Relaxed structures from a DFT study of N at the Σ9 (111)/(-1-15)[1-10] asymmetric tilt grain boundary in fcc Cu

They can include metastable forms and reference structures, such as a clean host or a free molecule. Learned potentials proposed many of the starting structures, and made any amorphous part.

A periodic cell (216 Cu and 1 N atoms), relaxed in r2SCAN with the first 36 atoms held:
217
Lattice="7.5851 0 0 0 13.1378 0 0 6.1468 25.0538" pbc="T T T"
Cu 1.896 10.55 0.314
Cu 4.425 10.55 0.314
Cu 6.953 10.55 0.314
Cu 0.632 3.901 0.611
Cu 3.16 3.901 0.611
Cu 5.689 3.901 0.611
Cu 0.632 8.397 0.719
Cu 3.16 8.397 0.719
Cu 5.689 8.397 0.719
Cu 0.632 12.744 0.746
Cu 3.16 12.744 0.746
Cu 5.689 12.744 0.746
Cu 1.896 1.789 0.836
Cu 4.425 1.789 0.836
Cu 6.953 1.789 0.836
Cu 1.896 6.117 0.781
Cu 4.425 6.117 0.781
Cu 6.953 6.117 0.781
Cu 0.632 15.671 23.063
Cu 3.16 15.671 23.063
Cu 5.689 15.671 23.063
Cu 1.896 9.427 23.231
Cu 4.425 9.427 23.231
Cu 6.953 9.427 23.231
Cu 0.632 18.055 23.549
Cu 3.16 18.055 23.549
Cu 5.689 18.055 23.549
Cu 0.632 11.553 23.761
Cu 3.16 11.553 23.761
Cu 5.689 11.553 23.761
Cu 0.632 7.413 23.896
Cu 3.16 7.413 23.896
Cu 5.689 7.413 23.896
Cu 1.896 13.727 23.872
Cu 4.425 13.727 23.872
Cu 6.953 13.727 23.872
Cu 0.635 9.883 2.621
Cu 3.165 9.883 2.619
Cu 5.692 9.883 2.621
Cu 1.9 12.012 2.737
Cu 4.428 12.013 2.734
Cu 6.956 12.012 2.734
Cu 0.633 1.06 2.837
Cu 3.165 1.06 2.837
Cu 5.691 1.062 2.837
Cu 1.901 3.271 2.787
Cu 4.43 3.273 2.793
Cu 6.957 3.273 2.793
Cu 0.635 5.42 2.798
Cu 3.164 5.42 2.798
Cu 5.692 5.423 2.801
Cu 1.9 7.645 2.753
Cu 4.428 7.646 2.756
Cu 6.956 7.647 2.757
Cu 1.905 9.121 4.728
Cu 4.434 9.12 4.735
Cu 6.96 9.123 4.737
Cu 0.64 6.902 4.804
Cu 3.168 6.901 4.804
Cu 5.697 6.905 4.812
Cu 0.638 11.29 4.773
Cu 3.17 11.29 4.773
Cu 5.696 11.291 4.771
Cu 1.903 13.469 4.847
Cu 0.64 2.524 4.865
Cu 3.169 2.525 4.865
Cu 5.697 2.526 4.872
Cu 1.904 4.697 4.867
Cu 4.432 4.705 4.877
Cu 6.961 4.704 4.877
Cu 4.435 13.469 4.853
Cu 6.957 13.468 4.853
Cu 0.642 8.369 6.799
Cu 3.172 8.369 6.799
Cu 5.699 8.376 6.818
Cu 1.907 10.557 6.819
Cu 4.441 10.559 6.822
Cu 6.958 10.561 6.824
Cu 1.907 1.786 6.929
Cu 4.436 1.788 6.931
Cu 6.963 1.788 6.931
Cu 1.906 6.153 6.868
Cu 4.433 6.168 6.887
Cu 6.964 6.168 6.886
Cu 0.642 12.741 6.873
Cu 3.171 12.741 6.872
Cu 5.7 12.74 6.891
Cu 0.641 3.948 6.954
Cu 3.17 3.949 6.954
Cu 5.698 3.958 6.963
Cu 1.912 7.615 8.844
Cu 0.645 5.406 8.937
Cu 3.175 5.406 8.938
Cu 6.97 7.649 8.884
Cu 4.438 7.651 8.884
Cu 0.635 9.817 8.856
Cu 3.19 9.818 8.853
Cu 5.704 9.824 8.892
Cu 1.912 12.019 8.896
Cu 4.431 12.014 8.911
Cu 6.978 12.015 8.913
Cu 5.702 5.427 8.95
Cu 0.642 14.205 8.97
Cu 3.18 14.205 8.971
Cu 5.704 14.208 8.979
Cu 1.91 3.191 9.09
Cu 4.44 3.198 9.085
Cu 6.965 3.198 9.086
Cu 1.918 9.015 10.833
Cu 0.637 6.921 10.904
Cu 3.193 6.92 10.905
Cu 5.708 6.948 10.923
Cu 0.634 11.266 10.92
Cu 3.196 11.266 10.918
Cu 5.707 11.277 10.919
Cu 1.911 4.684 11.007
Cu 4.443 4.682 11.008
Cu 6.963 4.683 11.008
Cu 4.471 9.133 11.006
Cu 6.945 9.133 11.004
Cu 1.912 13.533 10.96
Cu 4.437 13.48 10.98
Cu 6.974 13.481 10.982
Cu 0.641 15.691 11.391
Cu 3.18 15.689 11.389
Cu 5.703 15.666 11.377
N 1.91 10.313 12.211
Cu 0.639 5.566 12.896
Cu 3.171 5.566 12.896
Cu 5.698 5.551 12.902
Cu 4.471 11.915 12.916
Cu 6.944 11.916 12.916
Cu 1.914 12.081 12.917
Cu 1.906 7.749 12.981
Cu 4.437 7.74 12.992
Cu 6.96 7.739 12.994
Cu 1.916 14.443 13.246
Cu 4.441 14.38 13.23
Cu 6.974 14.381 13.232
Cu 5.705 9.857 13.526
Cu 4.429 3.621 13.718
Cu 6.968 3.623 13.722
Cu 0.615 9.909 13.655
Cu 3.209 9.906 13.65
Cu 1.906 3.659 13.757
Cu 0.639 12.801 14.784
Cu 3.188 12.802 14.783
Cu 5.706 12.786 14.776
Cu 1.902 6.145 14.863
Cu 4.432 6.133 14.867
Cu 6.958 6.133 14.869
Cu 1.915 8.524 15.341
Cu 4.443 8.526 15.316
Cu 6.974 8.525 15.318
Cu 0.643 15.179 15.297
Cu 3.18 15.18 15.296
Cu 5.704 15.166 15.281
Cu 1.911 10.938 15.82
Cu 4.436 10.915 15.771
Cu 6.967 10.915 15.772
Cu 5.695 4.358 15.949
Cu 0.639 4.37 15.96
Cu 3.168 4.37 15.959
Cu 0.642 6.897 16.836
Cu 3.171 6.898 16.836
Cu 5.698 6.906 16.827
Cu 1.911 13.47 16.761
Cu 4.442 13.471 16.759
Cu 6.963 13.469 16.759
Cu 0.641 9.298 17.36
Cu 3.175 9.299 17.36
Cu 5.701 9.297 17.359
Cu 1.906 15.862 17.378
Cu 4.436 15.861 17.379
Cu 6.96 15.86 17.378
Cu 0.635 11.675 17.913
Cu 3.173 11.676 17.914
Cu 5.697 11.669 17.904
Cu 1.902 5.136 18.026
Cu 4.432 5.138 18.022
Cu 6.955 5.137 18.021
Cu 0.64 14.187 18.79
Cu 3.172 14.187 18.79
Cu 5.699 14.188 18.794
Cu 1.904 7.637 18.88
Cu 4.432 7.636 18.878
Cu 6.962 7.635 18.878
Cu 1.902 10.008 19.427
Cu 4.429 10.005 19.427
Cu 6.959 10.005 19.426
Cu 0.636 16.604 19.425
Cu 3.167 16.603 19.426
Cu 5.694 16.603 19.43
Cu 1.901 12.406 19.948
Cu 4.43 12.404 19.947
Cu 6.957 12.405 19.948
Cu 0.635 5.859 20.062
Cu 3.163 5.859 20.063
Cu 5.691 5.862 20.061
Cu 1.903 14.961 20.845
Cu 4.431 14.962 20.848
Cu 6.96 14.963 20.849
Cu 0.636 8.389 21.019
Cu 3.164 8.389 21.021
Cu 5.693 8.389 21.017
Cu 0.63 10.775 21.457
Cu 3.158 10.775 21.457
Cu 5.686 10.776 21.455
Cu 1.896 17.29 21.511
Cu 4.425 17.291 21.511
Cu 6.954 17.292 21.51
Cu 0.637 13.174 21.9
Cu 3.166 13.174 21.899
Cu 5.694 13.175 21.9
Cu 4.426 6.538 22.05
Cu 6.954 6.539 22.049
Cu 1.897 6.538 22.051

A periodic cell (216 Cu and 1 N atoms), relaxed in r2SCAN with the first 36 atoms held:
217
Lattice="7.5851 0 0 0 13.1378 0 0 6.1468 25.0538" pbc="T T T"
Cu 1.896 10.55 0.314
Cu 4.425 10.55 0.314
Cu 6.953 10.55 0.314
Cu 0.632 3.901 0.611
Cu 3.16 3.901 0.611
Cu 5.689 3.901 0.611
Cu 0.632 8.397 0.719
Cu 3.16 8.397 0.719
Cu 5.689 8.397 0.719
Cu 0.632 12.744 0.746
Cu 3.16 12.744 0.746
Cu 5.689 12.744 0.746
Cu 1.896 1.789 0.836
Cu 4.425 1.789 0.836
Cu 6.953 1.789 0.836
Cu 1.896 6.117 0.781
Cu 4.425 6.117 0.781
Cu 6.953 6.117 0.781
Cu 0.632 15.671 23.063
Cu 3.16 15.671 23.063
Cu 5.689 15.671 23.063
Cu 1.896 9.427 23.231
Cu 4.425 9.427 23.231
Cu 6.953 9.427 23.231
Cu 0.632 18.055 23.549
Cu 3.16 18.055 23.549
Cu 5.689 18.055 23.549
Cu 0.632 11.553 23.761
Cu 3.16 11.553 23.761
Cu 5.689 11.553 23.761
Cu 0.632 7.413 23.896
Cu 3.16 7.413 23.896
Cu 5.689 7.413 23.896
Cu 1.896 13.727 23.872
Cu 4.425 13.727 23.872
Cu 6.953 13.727 23.872
Cu 0.634 9.901 2.619
Cu 3.162 9.903 2.619
Cu 5.691 9.903 2.618
Cu 1.897 12.031 2.739
Cu 4.425 12.032 2.742
Cu 6.954 12.032 2.74
Cu 0.633 1.082 2.831
Cu 3.162 1.083 2.832
Cu 5.69 1.082 2.833
Cu 1.901 3.296 2.783
Cu 4.427 3.297 2.784
Cu 6.955 3.295 2.783
Cu 0.634 5.445 2.801
Cu 3.163 5.445 2.802
Cu 5.69 5.445 2.802
Cu 1.898 7.668 2.758
Cu 4.427 7.668 2.758
Cu 6.956 7.669 2.758
Cu 1.901 9.155 4.74
Cu 4.43 9.156 4.739
Cu 6.958 9.155 4.74
Cu 0.637 6.942 4.811
Cu 3.165 6.943 4.811
Cu 5.694 6.944 4.81
Cu 0.636 11.318 4.778
Cu 3.163 11.32 4.781
Cu 5.694 11.32 4.78
Cu 1.901 13.506 4.838
Cu 4.428 13.507 4.842
Cu 6.958 13.506 4.838
Cu 0.637 2.566 4.854
Cu 3.167 2.566 4.857
Cu 5.693 2.567 4.858
Cu 1.902 4.744 4.869
Cu 4.429 4.744 4.873
Cu 6.957 4.744 4.868
Cu 0.636 8.419 6.822
Cu 3.165 8.42 6.822
Cu 5.693 8.421 6.823
Cu 1.899 10.592 6.838
Cu 4.428 10.596 6.84
Cu 6.958 10.592 6.838
Cu 1.902 1.841 6.911
Cu 4.429 1.842 6.917
Cu 6.958 1.84 6.911
Cu 0.637 4.012 6.941
Cu 3.164 4.012 6.948
Cu 5.694 4.013 6.948
Cu 1.901 6.222 6.882
Cu 4.429 6.226 6.879
Cu 6.957 6.222 6.882
Cu 0.637 12.79 6.854
Cu 3.163 12.793 6.858
Cu 5.695 12.793 6.858
Cu 0.64 5.501 8.931
Cu 3.174 5.504 8.932
Cu 5.694 5.504 8.932
Cu 1.906 7.714 8.899
Cu 4.433 7.718 8.9
Cu 6.961 7.715 8.899
Cu 0.64 9.853 8.918
Cu 3.169 9.86 8.916
Cu 5.697 9.859 8.917
Cu 1.905 12.067 8.857
Cu 4.434 12.08 8.865
Cu 6.964 12.066 8.858
Cu 6.961 3.272 9.05
Cu 0.642 14.265 8.955
Cu 3.171 14.269 8.96
Cu 5.698 14.27 8.96
Cu 1.909 3.271 9.051
Cu 4.435 3.273 9.052
Cu 3.174 7.048 10.93
Cu 5.697 7.049 10.93
Cu 0.642 7.053 10.928
Cu 0.645 11.351 10.859
Cu 3.179 11.353 10.858
Cu 5.695 11.352 10.857
Cu 1.923 13.503 10.937
Cu 6.951 13.502 10.936
Cu 1.912 4.784 10.958
Cu 4.436 4.754 10.978
Cu 6.957 4.782 10.96
Cu 4.437 13.534 10.969
Cu 1.911 9.255 11.111
Cu 4.436 9.254 11.116
Cu 6.963 9.257 11.115
Cu 0.645 15.707 11.185
Cu 3.197 15.721 11.301
Cu 5.674 15.721 11.305
Cu 0.638 5.605 12.876
Cu 3.172 5.591 12.874
Cu 5.691 5.589 12.876
Cu 1.914 11.843 12.855
Cu 6.958 11.838 12.854
Cu 4.437 11.868 12.857
Cu 1.905 7.758 13.019
Cu 4.432 7.754 13.02
Cu 6.957 7.759 13.021
N 0.639 15.646 13.137
Cu 2.005 14.306 13.224
Cu 6.869 14.299 13.226
Cu 4.436 14.375 13.221
Cu 0.643 9.871 13.603
Cu 3.176 9.867 13.604
Cu 5.693 9.869 13.607
Cu 4.431 3.641 13.752
Cu 1.963 3.716 13.836
Cu 6.898 3.71 13.838
Cu 0.644 12.702 14.723
Cu 3.178 12.714 14.731
Cu 5.694 12.712 14.732
Cu 1.908 6.104 14.875
Cu 4.43 6.1 14.871
Cu 6.952 6.103 14.875
Cu 1.911 8.494 15.342
Cu 4.438 8.484 15.343
Cu 6.964 8.496 15.344
Cu 0.639 15.115 15.286
Cu 3.189 15.125 15.305
Cu 5.676 15.123 15.304
Cu 1.903 10.88 15.792
Cu 4.433 10.873 15.79
Cu 6.961 10.883 15.793
Cu 3.172 4.339 15.996
Cu 5.686 4.337 15.997
Cu 0.638 4.351 16.019
Cu 1.901 13.421 16.722
Cu 4.432 13.415 16.731
Cu 6.963 13.422 16.721
Cu 0.64 6.871 16.842
Cu 3.17 6.867 16.846
Cu 5.694 6.867 16.847
Cu 0.64 9.267 17.373
Cu 3.167 9.266 17.372
Cu 5.697 9.266 17.372
Cu 1.898 15.816 17.375
Cu 4.43 15.818 17.389
Cu 6.961 15.817 17.374
Cu 0.636 11.645 17.914
Cu 3.162 11.646 17.913
Cu 5.693 11.645 17.912
Cu 1.901 5.114 18.047
Cu 4.429 5.112 18.047
Cu 6.955 5.114 18.046
Cu 0.637 14.149 18.779
Cu 3.165 14.148 18.777
Cu 5.696 14.149 18.776
Cu 1.904 7.611 18.892
Cu 4.431 7.612 18.896
Cu 6.959 7.61 18.891
Cu 1.899 9.984 19.433
Cu 4.426 9.984 19.433
Cu 6.953 9.983 19.434
Cu 0.635 16.573 19.427
Cu 3.161 16.573 19.426
Cu 5.695 16.573 19.425
Cu 1.897 12.384 19.95
Cu 4.426 12.383 19.951
Cu 6.955 12.384 19.95
Cu 0.633 5.835 20.075
Cu 3.161 5.836 20.075
Cu 5.69 5.837 20.075
Cu 1.901 14.942 20.841
Cu 4.429 14.942 20.841
Cu 6.957 14.942 20.841
Cu 0.634 8.376 21.024
Cu 3.163 8.376 21.029
Cu 5.692 8.377 21.03
Cu 0.628 10.764 21.458
Cu 3.155 10.765 21.459
Cu 5.685 10.766 21.459
Cu 1.897 17.274 21.512
Cu 4.425 17.274 21.51
Cu 6.953 17.275 21.512
Cu 0.635 13.162 21.902
Cu 3.164 13.163 21.901
Cu 5.693 13.163 21.901
Cu 1.895 6.528 22.054
Cu 4.424 6.527 22.053
Cu 6.952 6.527 22.053

A periodic cell (215 Cu and 1 N atoms), relaxed in r2SCAN with the first 36 atoms held:
216
Lattice="7.5851 0 0 0 13.1378 0 0 6.1468 25.0538" pbc="T T T"
Cu 1.896 10.55 0.314
Cu 4.425 10.55 0.314
Cu 6.953 10.55 0.314
Cu 0.632 3.901 0.611
Cu 3.16 3.901 0.611
Cu 5.689 3.901 0.611
Cu 0.632 8.397 0.719
Cu 3.16 8.397 0.719
Cu 5.689 8.397 0.719
Cu 0.632 12.744 0.746
Cu 3.16 12.744 0.746
Cu 5.689 12.744 0.746
Cu 1.896 1.789 0.836
Cu 4.425 1.789 0.836
Cu 6.953 1.789 0.836
Cu 1.896 6.117 0.781
Cu 4.425 6.117 0.781
Cu 6.953 6.117 0.781
Cu 0.632 15.671 23.063
Cu 3.16 15.671 23.063
Cu 5.689 15.671 23.063
Cu 1.896 9.427 23.231
Cu 4.425 9.427 23.231
Cu 6.953 9.427 23.231
Cu 0.632 18.055 23.549
Cu 3.16 18.055 23.549
Cu 5.689 18.055 23.549
Cu 0.632 11.553 23.761
Cu 3.16 11.553 23.761
Cu 5.689 11.553 23.761
Cu 0.632 7.413 23.896
Cu 3.16 7.413 23.896
Cu 5.689 7.413 23.896
Cu 1.896 13.727 23.872
Cu 4.425 13.727 23.872
Cu 6.953 13.727 23.872
Cu 0.637 9.907 2.625
Cu 3.164 9.906 2.626
Cu 5.694 9.907 2.626
Cu 1.9 12.039 2.75
Cu 4.428 12.037 2.75
Cu 0.636 1.089 2.839
Cu 3.166 1.091 2.836
Cu 5.692 1.09 2.837
Cu 1.903 3.304 2.786
Cu 4.43 3.305 2.788
Cu 6.958 3.305 2.786
Cu 0.636 5.457 2.813
Cu 3.165 5.456 2.812
Cu 5.693 5.455 2.81
Cu 1.901 7.676 2.765
Cu 4.429 7.677 2.764
Cu 6.957 7.676 2.764
Cu 6.956 12.038 2.751
Cu 0.641 6.961 4.827
Cu 3.17 6.96 4.823
Cu 5.699 6.957 4.82
Cu 1.905 9.166 4.758
Cu 4.434 9.167 4.755
Cu 6.964 9.167 4.756
Cu 0.642 11.329 4.795
Cu 3.168 11.328 4.796
Cu 5.698 11.328 4.798
Cu 0.642 2.581 4.861
Cu 3.172 2.58 4.864
Cu 5.698 2.58 4.864
Cu 1.906 4.756 4.883
Cu 4.434 4.755 4.887
Cu 6.962 4.757 4.886
Cu 1.908 13.519 4.85
Cu 4.434 13.516 4.85
Cu 6.962 13.518 4.851
Cu 3.171 8.442 6.845
Cu 5.702 8.437 6.838
Cu 1.909 1.863 6.916
Cu 4.438 1.858 6.924
Cu 6.965 1.861 6.917
Cu 1.907 6.243 6.892
Cu 4.436 6.243 6.893
Cu 6.963 6.244 6.895
Cu 0.644 8.447 6.856
Cu 1.906 10.612 6.875
Cu 4.434 10.61 6.865
Cu 6.969 10.61 6.87
Cu 0.647 12.804 6.871
Cu 3.172 12.805 6.873
Cu 5.703 12.803 6.875
Cu 0.643 4.027 6.97
Cu 3.171 4.026 6.969
Cu 5.701 4.026 6.971
Cu 0.647 5.527 8.944
Cu 3.176 5.524 8.941
Cu 5.703 5.529 8.945
Cu 1.911 7.742 8.917
Cu 4.44 7.743 8.918
Cu 6.973 7.746 8.921
Cu 5.709 9.877 8.939
Cu 1.916 12.099 8.909
Cu 4.435 12.101 8.886
Cu 6.988 12.097 8.902
Cu 0.653 14.292 8.941
Cu 0.651 9.909 9.005
Cu 3.178 9.889 8.959
Cu 3.179 14.293 8.957
Cu 5.707 14.288 8.959
Cu 1.913 3.28 9.098
Cu 4.443 3.286 9.092
Cu 6.97 3.28 9.1
Cu 5.694 11.398 10.848
Cu 0.647 7.077 10.947
Cu 3.179 7.067 10.943
Cu 5.709 7.091 10.947
Cu 3.175 11.391 10.922
Cu 1.958 13.618 10.934
Cu 6.939 13.63 10.93
Cu 1.917 4.814 10.974
Cu 4.439 4.811 10.975
Cu 6.96 4.822 10.975
Cu 0.727 11.427 11.002
Cu 4.437 13.589 10.96
Cu 1.929 9.276 11.14
Cu 4.446 9.292 11.155
Cu 6.99 9.326 11.178
Cu 3.185 15.806 11.435
Cu 5.701 15.811 11.432
Cu 0.648 15.867 11.423
N 0.662 13.085 12.371
Cu 4.444 11.875 12.849
Cu 0.643 5.561 12.896
Cu 3.167 5.566 12.896
Cu 5.693 5.576 12.894
Cu 6.899 11.757 12.892
Cu 4.414 7.749 13.031
Cu 6.957 7.746 13.028
Cu 1.901 7.754 13.026
Cu 1.962 14.355 13.22
Cu 4.448 14.368 13.224
Cu 6.949 14.398 13.232
Cu 5.663 9.849 13.605
Cu 0.655 9.875 13.588
Cu 3.132 9.937 13.565
Cu 1.909 3.611 13.723
Cu 4.436 3.619 13.717
Cu 6.958 3.631 13.736
Cu 0.715 12.671 14.599
Cu 3.171 12.681 14.669
Cu 5.691 12.736 14.721
Cu 1.904 6.11 14.877
Cu 4.43 6.104 14.878
Cu 6.959 6.108 14.878
Cu 1.905 8.514 15.333
Cu 4.421 8.499 15.341
Cu 6.96 8.507 15.341
Cu 0.658 15.107 15.256
Cu 3.176 15.106 15.251
Cu 5.709 15.137 15.265
Cu 1.913 10.888 15.804
Cu 4.433 10.888 15.777
Cu 6.982 10.906 15.752
Cu 0.64 4.318 15.941
Cu 3.168 4.312 15.937
Cu 5.693 4.332 15.954
Cu 1.906 13.393 16.664
Cu 4.435 13.421 16.696
Cu 6.991 13.406 16.665
Cu 0.639 6.875 16.838
Cu 3.164 6.875 16.839
Cu 5.695 6.88 16.84
Cu 1.907 15.806 17.345
Cu 4.433 15.817 17.348
Cu 6.968 15.812 17.347
Cu 0.637 9.271 17.371
Cu 3.169 9.272 17.376
Cu 5.698 9.284 17.362
Cu 0.641 11.648 17.91
Cu 3.175 11.652 17.914
Cu 5.703 11.659 17.896
Cu 1.902 5.097 18.004
Cu 4.426 5.107 18.011
Cu 6.957 5.103 18.008
Cu 0.645 14.142 18.738
Cu 3.167 14.142 18.74
Cu 5.707 14.146 18.736
Cu 1.901 7.61 18.887
Cu 4.431 7.613 18.887
Cu 6.956 7.613 18.888
Cu 1.901 9.989 19.43
Cu 4.433 9.991 19.431
Cu 6.957 9.991 19.429
Cu 0.639 16.567 19.403
Cu 3.165 16.568 19.401
Cu 5.695 16.57 19.399
Cu 1.903 12.391 19.946
Cu 4.435 12.393 19.947
Cu 6.96 12.392 19.945
Cu 0.633 5.826 20.05
Cu 3.161 5.826 20.054
Cu 5.69 5.827 20.056
Cu 1.904 14.938 20.819
Cu 4.434 14.937 20.812
Cu 6.962 14.938 20.817
Cu 0.634 8.377 21.02
Cu 3.163 8.379 21.022
Cu 5.691 8.379 21.025
Cu 0.633 10.767 21.458
Cu 3.161 10.769 21.456
Cu 5.691 10.769 21.457
Cu 1.896 17.269 21.5
Cu 4.425 17.268 21.5
Cu 6.952 17.267 21.5
Cu 0.639 13.167 21.899
Cu 3.167 13.168 21.899
Cu 5.697 13.169 21.901
Cu 1.895 6.523 22.043
Cu 4.424 6.524 22.044
Cu 6.953 6.522 22.043

A periodic cell (216 Cu and 1 N atoms), relaxed in r2SCAN with the first 36 atoms held:
217
Lattice="7.5851 0 0 0 13.1378 0 0 6.1468 25.0538" pbc="T T T"
Cu 1.896 10.55 0.314
Cu 4.425 10.55 0.314
Cu 6.953 10.55 0.314
Cu 0.632 3.901 0.611
Cu 3.16 3.901 0.611
Cu 5.689 3.901 0.611
Cu 0.632 8.397 0.719
Cu 3.16 8.397 0.719
Cu 5.689 8.397 0.719
Cu 0.632 12.744 0.746
Cu 3.16 12.744 0.746
Cu 5.689 12.744 0.746
Cu 1.896 1.789 0.836
Cu 4.425 1.789 0.836
Cu 6.953 1.789 0.836
Cu 1.896 6.117 0.781
Cu 4.425 6.117 0.781
Cu 6.953 6.117 0.781
Cu 0.632 15.671 23.063
Cu 3.16 15.671 23.063
Cu 5.689 15.671 23.063
Cu 1.896 9.427 23.231
Cu 4.425 9.427 23.231
Cu 6.953 9.427 23.231
Cu 0.632 18.055 23.549
Cu 3.16 18.055 23.549
Cu 5.689 18.055 23.549
Cu 0.632 11.553 23.761
Cu 3.16 11.553 23.761
Cu 5.689 11.553 23.761
Cu 0.632 7.413 23.896
Cu 3.16 7.413 23.896
Cu 5.689 7.413 23.896
Cu 1.896 13.727 23.872
Cu 4.425 13.727 23.872
Cu 6.953 13.727 23.872
Cu 0.635 9.893 2.626
Cu 3.164 9.895 2.624
Cu 5.692 9.895 2.624
Cu 1.899 12.023 2.738
Cu 4.427 12.028 2.744
Cu 6.956 12.023 2.738
Cu 0.635 1.076 2.828
Cu 3.164 1.078 2.83
Cu 5.691 1.078 2.831
Cu 1.901 3.293 2.782
Cu 4.428 3.294 2.779
Cu 6.957 3.293 2.783
Cu 0.635 5.443 2.8
Cu 3.163 5.444 2.801
Cu 5.693 5.444 2.801
Cu 1.9 7.664 2.759
Cu 4.428 7.664 2.76
Cu 6.955 7.664 2.759
Cu 1.905 9.143 4.75
Cu 4.433 9.145 4.747
Cu 0.64 2.556 4.85
Cu 0.641 6.938 4.814
Cu 3.168 6.939 4.816
Cu 5.699 6.938 4.817
Cu 6.961 9.143 4.75
Cu 0.64 11.306 4.778
Cu 3.169 11.308 4.782
Cu 5.697 11.308 4.782
Cu 1.906 13.495 4.831
Cu 4.432 13.504 4.843
Cu 6.959 13.494 4.831
Cu 3.173 2.562 4.851
Cu 5.694 2.563 4.853
Cu 1.906 4.741 4.867
Cu 4.431 4.742 4.863
Cu 6.958 4.742 4.867
Cu 0.642 8.412 6.839
Cu 3.171 8.411 6.836
Cu 5.699 8.411 6.837
Cu 1.906 10.578 6.849
Cu 4.434 10.576 6.846
Cu 6.963 10.579 6.849
Cu 0.643 12.77 6.843
Cu 1.914 1.82 6.896
Cu 4.434 1.835 6.923
Cu 6.956 1.82 6.896
Cu 0.642 4.006 6.914
Cu 3.181 4.011 6.935
Cu 5.684 4.012 6.936
Cu 1.904 6.217 6.893
Cu 4.435 6.224 6.884
Cu 6.966 6.216 6.894
Cu 3.174 12.772 6.851
Cu 5.696 12.772 6.851
Cu 0.646 5.515 8.947
Cu 3.198 5.508 8.941
Cu 5.678 5.511 8.943
Cu 1.91 7.711 8.921
Cu 4.436 7.72 8.923
Cu 6.966 7.709 8.922
Cu 0.644 9.852 8.94
Cu 3.169 9.851 8.937
Cu 5.704 9.851 8.938
Cu 1.91 12.061 8.864
Cu 4.438 12.051 8.861
Cu 6.967 12.062 8.865
Cu 0.645 14.213 8.928
Cu 1.998 3.211 8.985
Cu 6.873 3.213 8.983
Cu 3.185 14.219 8.953
Cu 5.691 14.219 8.951
Cu 4.436 3.239 9.102
N 0.644 3.853 10.153
Cu 0.649 11.391 10.859
Cu 3.178 11.386 10.861
Cu 5.704 11.387 10.861
Cu 2.007 4.821 11.048
Cu 4.439 4.777 11.016
Cu 0.647 7.087 10.968
Cu 3.181 7.068 10.965
Cu 5.697 7.069 10.966
Cu 1.909 13.567 10.972
Cu 4.441 13.561 10.973
Cu 6.969 13.565 10.973
Cu 6.87 4.821 11.05
Cu 4.443 9.28 11.149
Cu 1.915 9.286 11.15
Cu 6.97 9.287 11.153
Cu 3.201 15.735 11.485
Cu 5.674 15.737 11.492
Cu 0.646 15.729 11.64
Cu 0.642 5.58 12.934
Cu 3.183 5.591 12.945
Cu 5.684 5.59 12.945
Cu 1.911 11.854 12.857
Cu 4.44 11.856 12.858
Cu 6.967 11.853 12.858
Cu 1.904 7.753 13.044
Cu 6.961 7.752 13.045
Cu 4.432 7.771 13.056
Cu 1.92 14.337 13.264
Cu 4.441 14.34 13.253
Cu 6.962 14.337 13.263
Cu 0.645 9.875 13.621
Cu 3.172 9.881 13.626
Cu 5.704 9.88 13.625
Cu 4.434 3.608 13.729
Cu 1.916 3.619 13.766
Cu 6.955 3.619 13.764
Cu 0.646 12.704 14.734
Cu 3.174 12.712 14.73
Cu 5.703 12.712 14.73
Cu 1.903 6.111 14.911
Cu 4.433 6.122 14.92
Cu 6.962 6.111 14.911
Cu 0.644 15.117 15.287
Cu 3.178 15.119 15.291
Cu 5.697 15.119 15.29
Cu 1.912 8.502 15.361
Cu 4.44 8.507 15.368
Cu 6.966 8.502 15.361
Cu 1.907 10.886 15.809
Cu 4.434 10.89 15.807
Cu 6.961 10.886 15.809
Cu 0.638 4.319 15.96
Cu 3.171 4.321 15.962
Cu 5.691 4.321 15.96
Cu 1.907 13.421 16.72
Cu 4.435 13.418 16.725
Cu 6.963 13.422 16.72
Cu 0.642 6.881 16.869
Cu 3.167 6.881 16.87
Cu 5.701 6.88 16.87
Cu 0.641 9.276 17.387
Cu 3.17 9.274 17.391
Cu 5.697 9.274 17.392
Cu 1.904 15.818 17.371
Cu 4.432 15.819 17.376
Cu 6.96 15.819 17.371
Cu 0.636 11.655 17.921
Cu 3.164 11.653 17.921
Cu 5.695 11.653 17.921
Cu 1.9 5.103 18.021
Cu 4.43 5.105 18.025
Cu 6.958 5.103 18.021
Cu 0.639 14.152 18.768
Cu 3.167 14.152 18.77
Cu 5.696 14.153 18.77
Cu 1.903 7.619 18.91
Cu 4.433 7.616 18.909
Cu 6.962 7.618 18.911
Cu 1.898 9.992 19.443
Cu 4.427 9.994 19.443
Cu 6.956 9.992 19.444
Cu 0.637 16.573 19.419
Cu 3.164 16.574 19.42
Cu 5.694 16.575 19.421
Cu 1.899 12.393 19.956
Cu 4.428 12.392 19.956
Cu 6.955 12.393 19.956
Cu 0.635 5.83 20.063
Cu 3.162 5.83 20.063
Cu 5.692 5.831 20.063
Cu 1.901 14.943 20.835
Cu 4.43 14.943 20.834
Cu 6.959 14.943 20.835
Cu 0.637 8.383 21.041
Cu 3.166 8.382 21.036
Cu 5.692 8.383 21.037
Cu 0.628 10.771 21.462
Cu 3.156 10.771 21.463
Cu 5.686 10.771 21.464
Cu 1.897 17.273 21.509
Cu 4.425 17.273 21.509
Cu 6.954 17.273 21.509
Cu 0.636 13.169 21.904
Cu 3.165 13.169 21.904
Cu 5.693 13.169 21.904
Cu 1.897 6.526 22.048
Cu 4.425 6.525 22.047
Cu 6.953 6.525 22.048
